Relaxed point defects in AsInTe3 (R3m)

Each is one defect in a periodic cell, named by the atoms that it adds and removes. Nearby atoms may have rearranged, and its site needn't be the most stable one. Unless it was free, the lattice is the bulk crystal's, which may come from another functional.

In in place of one Te atom (As10In11Te29, charge +3), loosely relaxed in r2SCAN+rVV10:
50
Lattice="10.6149 -3.6771 0 -4.246 2.4514 -10.4357 0 14.7085 0" pbc="T T T"
Te 2.27 5.907 -10.417
Te 4.16 9.841 -10.427
Te 6.22 -1.003 -10.347
Te 2.028 13.565 -10.312
As -0.361 14.87 -9.345
As -1.993 11.113 -9.215
As -2.037 3.663 -9.091
As 6.9 3.96 -8.991
As 1.966 11.005 -8.962
As 2.823 3.857 -8.836
As 0.168 6.957 -8.824
As 4.279 7.68 -8.789
As 4.887 0.633 -8.708
As 6.296 11.113 -8.742
In 2.319 14.219 -7.509
Te 0.202 4.683 -7.335
Te 4.652 5.073 -7.278
Te 2.139 8.564 -7.263
Te 6.435 8.647 -7.268
Te -1.752 8.719 -7.309
Te -2.216 16.013 -7.279
Te 6.846 1.519 -7.144
Te 0.023 12.366 -7.148
Te 4.285 12.24 -6.909
In 1.94 1.066 -5.156
In 3.998 4.792 -4.602
In 8.236 4.841 -4.617
In -0.232 4.99 -4.608
In 6.163 1.054 -4.488
In 2.028 8.563 -4.471
In 6.109 8.628 -4.495
In 8.308 12.18 -4.507
In -0.123 12.171 -4.409
In 4.043 12.263 -4.161
Te 0.008 2.396 -3.538
Te 3.911 2.265 -3.417
Te 6.138 6.087 -3.253
Te 8.283 2.415 -3.159
Te 1.964 6.06 -3.174
Te -0.207 9.665 -3.167
Te 8.309 9.737 -3.116
Te 1.871 13.671 -3.122
Te 6.309 -1.284 -2.949
Te 4.061 9.749 -2.934
Te 4.11 -0.02 -0.226
Te 2.347 3.667 -0.082
Te 0.249 7.416 -0.095
Te 1.83 11.131 -0.148
Te 8.893 0.169 -0.046
Te 4.311 7.364 -0.01

In in place of one Te atom (As10In11Te29, charge -1), relaxed in r2SCAN+rVV10:
50
Lattice="10.6149 -3.6771 0 -4.246 2.4514 -10.4357 0 14.7085 0" pbc="T T T"
Te -2.14 6.094 -10.355
Te 6.327 6.084 -10.373
Te 4.241 9.782 -10.365
Te 2.232 13.65 -10.388
As 6.508 10.955 -9.455
As 2.145 3.763 -9.406
As -2.138 11.034 -9.363
As -0.048 7.342 -9.162
As 4.226 0.501 -9.137
As 0.158 15.056 -8.855
As 6.609 3.893 -8.686
As -2.042 3.611 -8.639
As 2.385 11.515 -8.639
As 4.383 7.602 -8.502
In 2.252 1.309 -7.444
Te -1.962 8.658 -7.288
Te 0.085 12.468 -7.257
Te 4.496 12.55 -7.325
Te 6.449 1.257 -7.195
Te 0.111 4.741 -7.215
Te 6.521 8.631 -7.208
Te 2.159 8.757 -7.203
Te -2.061 15.854 -7.228
Te 4.285 4.9 -7.147
In 2.039 1.153 -4.663
In 8.281 4.744 -4.561
In 4.02 12.092 -4.641
In 8.45 -2.49 -4.475
In 6.211 1.089 -4.465
In -0.145 4.747 -4.481
In 2.034 8.407 -4.495
In 6.217 8.425 -4.49
In -0.046 12.157 -4.54
In 4.128 4.788 -4.428
Te 6.201 -1.415 -3.183
Te -0.158 9.658 -3.224
Te 8.402 9.685 -3.193
Te -0.022 2.31 -3.051
Te 4.118 2.325 -3.063
Te 8.363 2.329 -3.102
Te 1.977 5.994 -3.062
Te 4.131 9.692 -3.093
Te 2.049 13.398 -3.11
Te 6.271 6.005 -3.019
Te 2.093 10.779 -0.424
Te 8.521 0.159 -0.255
Te 0.206 14.492 -0.196
Te 4.246 0.074 -0.069
Te 6.38 3.701 -0.135
Te 4.248 7.232 -0.137

In in place of one Te atom (As10In11Te29, charge -3), loosely relaxed in r2SCAN+rVV10:
50
Lattice="10.6149 -3.6771 0 -4.246 2.4514 -10.4357 0 14.7085 0" pbc="T T T"
Te 2.183 6.077 -10.369
Te -4.211 9.831 -10.395
As 4.364 0.136 -9.628
As -2.03 3.684 -9.382
As 6.463 11.1 -9.447
As -2.007 11.007 -9.318
As 0.219 7.423 -8.925
As 2.669 11.354 -8.945
As 1.981 3.831 -8.846
As 6.597 3.426 -8.606
As 4.667 7.381 -8.628
As 0.151 14.678 -8.368
Te 4.759 12.328 -7.583
Te -2.028 8.544 -7.261
Te 6.644 8.662 -7.271
Te 6.454 1.101 -7.223
Te 0.011 4.933 -7.173
Te 2.269 8.701 -7.218
Te 0.21 12.214 -7.156
Te -2.034 15.924 -7.205
Te 2.333 1.066 -7.105
Te 4.367 4.882 -7.142
In 3.54 12.239 -4.929
In 6.064 8.519 -4.589
In 6.199 1.278 -4.493
In 8.327 4.846 -4.544
In 1.98 8.565 -4.506
In 8.275 12.242 -4.479
In 1.84 1.181 -4.404
In -0.053 4.81 -4.439
In 4.081 4.929 -4.42
In -0.184 12.385 -4.427
Te 5.976 -1.303 -3.423
Te -0.165 9.828 -3.192
Te 4.045 2.442 -3.081
Te 8.386 2.422 -3.1
Te 6.276 6.089 -3.07
Te 4.08 9.82 -3.105
Te 8.207 9.769 -3.103
Te 1.976 6.158 -3.005
Te -0.232 2.383 -2.937
Te 1.79 13.568 -2.763
In 0.162 0.011 -0.374
Te 8.516 0.123 -0.177
Te 2.34 10.844 -0.21
Te 4.359 7.212 -0.121
Te 6.445 11.11 -0.113
Te 4.332 0.055 -0.007
Te 2.18 3.714 -0.017
Te 8.596 7.326 -0.042

In in place of one Te atom (As10In11Te29, charge +4, atomic moments summing to 0.6 μB), loosely relaxed in r2SCAN+rVV10:
50
Lattice="10.6149 -3.6771 0 -4.246 2.4514 -10.4357 0 14.7085 0" pbc="T T T"
Te 6.17 -0.98 -10.385
Te 0.025 9.78 -10.417
Te 4.087 9.821 -10.429
Te 1.931 13.525 -10.205
As -0.482 14.918 -9.282
As -2.06 3.719 -9.147
As -2.094 11.137 -9.115
As 6.833 3.932 -9.006
As 2.754 3.868 -8.906
As 0.151 7.066 -8.87
As 4.312 7.554 -8.882
As 6.162 11.107 -8.864
As 1.924 10.907 -8.842
As 4.837 0.616 -8.73
In 2.281 14.23 -7.454
Te 0.179 4.704 -7.415
Te 4.614 5.041 -7.313
Te -1.78 8.743 -7.31
Te 6.394 8.665 -7.283
Te -2.349 16.084 -7.334
Te 6.832 1.504 -7.191
Te 2.165 8.471 -7.231
Te -0.02 12.37 -7.128
Te 4.192 12.164 -6.933
In 2.043 1.041 -5.065
In -0.142 4.958 -4.667
In 4.071 4.842 -4.575
In 8.329 4.876 -4.576
In 8.391 12.179 -4.565
In 6.241 1.081 -4.474
In 6.192 8.602 -4.489
In 2.043 8.581 -4.437
In -0.103 12.185 -4.384
In 4.127 12.213 -4.158
Te 0.059 2.386 -3.541
Te 4.003 2.304 -3.391
Te 8.386 2.406 -3.189
Te 1.991 6.063 -3.178
Te 6.21 6.077 -3.205
Te -0.153 9.709 -3.101
Te 8.346 9.782 -3.106
Te 1.936 13.607 -3.105
Te 6.392 -1.29 -2.991
Te 4.13 9.708 -2.919
Te 4.098 -0.023 -0.217
Te 2.33 3.712 -0.121
Te 0.167 7.449 -0.078
Te 1.792 11.152 -0.127
Te 8.921 0.182 -0.049
Te 6.534 3.516 -0.014

In in place of one Te atom (As10In11Te29, charge -2, atomic moments summing to 0.6 μB), loosely relaxed in r2SCAN+rVV10:
50
Lattice="10.6149 -3.6771 0 -4.246 2.4514 -10.4357 0 14.7085 0" pbc="T T T"
Te 0.135 2.467 -10.42
Te 2.157 6.082 -10.357
Te 6.399 6.117 -10.358
As 6.42 11.009 -9.758
As 4.382 -0.058 -9.465
As -2.007 3.606 -9.358
As -2.122 10.972 -9.096
As 2.582 11.278 -8.908
As 6.509 3.308 -8.774
As 2.026 3.84 -8.827
As 0.191 7.455 -8.844
As 4.536 7.253 -8.624
As 0.172 14.789 -8.39
Te 4.74 12.183 -7.532
Te 6.448 1.039 -7.258
Te -2.075 8.524 -7.257
Te 6.503 8.653 -7.264
Te 4.371 4.842 -7.158
Te -0.025 4.912 -7.172
Te 2.244 8.658 -7.226
Te 0.201 12.26 -7.182
Te -2.09 15.851 -7.233
Te 2.359 1.113 -7.135
In 3.77 12.4 -4.872
In 8.373 -2.407 -4.51
In 6.224 1.358 -4.539
In 8.356 4.924 -4.531
In 6.182 8.526 -4.531
In 1.977 8.606 -4.503
In -0.145 12.379 -4.462
In 1.838 1.248 -4.443
In -0.04 4.92 -4.433
In 4.055 4.988 -4.434
Te 6.103 -1.22 -3.387
Te -0.138 9.864 -3.15
Te 4.119 9.911 -3.231
Te 4.062 2.482 -3.125
Te 8.388 2.481 -3.092
Te 8.295 9.832 -3.102
Te 6.254 6.103 -3.049
Te 1.999 6.22 -2.967
Te -0.189 2.456 -2.935
Te 1.895 13.567 -2.892
In 0.188 0.051 -0.459
Te 2.198 10.876 -0.171
Te 8.519 -0.001 -0.053
Te 8.482 7.256 -0.095
Te 6.452 11.036 -0.076
Te 2.173 3.641 -0.03
Te 4.29 7.267 -0.036
